Computed properties of ZrIn6 (Fm-3m)

The starting structure is a guess, made by putting other elements into another crystal's structure, and relaxing or resizing it with learned potentials.

Method
The geometry is from r2SCAN (our DFT code, 500 eV cutoff) under symmetry constraints. Values from the hybrid HSE06 (our DFT code) and PBEsol (our DFT code) follow a separate relaxation.

Computing times, on virtual CPUs of a shared Intel Xeon server
Method | k-points | One run
r2SCAN (our DFT code) | 7×7×7 | 48 s on 1 CPU
PBEsol (our DFT code) | 7×7×7 | 28 s on 1 CPU
rMS-RPBEl (VASP) | 7×7×7 | not given
r2SCAN+D3(BJ)-ATM (our DFT code) | 7×7×7 | 30 s on 1 CPU
HSE06 (our DFT code) | 6×6×6 | 61 s on 6 CPUs
One run is the wall time to compute the 7-atom cell from scratch, at fixed geometry with those k-points, plus any analysis of its bands, orbitals and charges, which differs between methods.

The resistivity is only the part that phonons cause in a perfect, ordered crystal, by the Boltzmann equation with harmonic phonons and no thermal expansion. In tests, half of 74 compounds measured 1.1 to 2 times r2SCAN's value, or 1.2 to 2.1 times PBEsol's, in part from their defects. A quarter measured more, carbides often several times as much, and a few about a third less than was computed. HSE06 tends to make a metal's bands too wide and its moments too large, so a GGA is often nearer to measurement. The density of states is a broadened average over interpolated bands, and can be 20% or more from the value at the Fermi level itself.

Structure
The crystal is cubic (Fm-3m). Its primitive cell in POSCAR format:
ZrIn6
1.0
0 4.4529 4.4529
4.4529 0 4.4529
4.4529 4.4529 0
Zr In
1 6
Direct
0 0 0
0.5 0 0
0.5 0 0.5
0 0.5 0.5
0 0.5 0
0.5 0.5 0
0 0 0.5

Properties
Property | r2SCAN | HSE06 | PBEsol
Formation energy (eV/atom) | −0.167 | −0.140 | −0.123
Volume per atom (Å³) | 25.23 | 25.03 | 24.61
Resistivity from phonons at 300 K (mean over directions), in μΩ cm | 37.7 | n/a | 33.5
Bulk modulus (GPa) | n/a | 59 | 61
Density of states at E_F (states/eV per atom) | 0.50 | 0.44 | 0.51

It has no band gap in r2SCAN, and the states at the Fermi level are mainly In p, Zr d and In s. It has none in HSE06 either.

Stability
At 0 K, r2SCAN finds no imaginary vibration in a supercell of 56 atoms.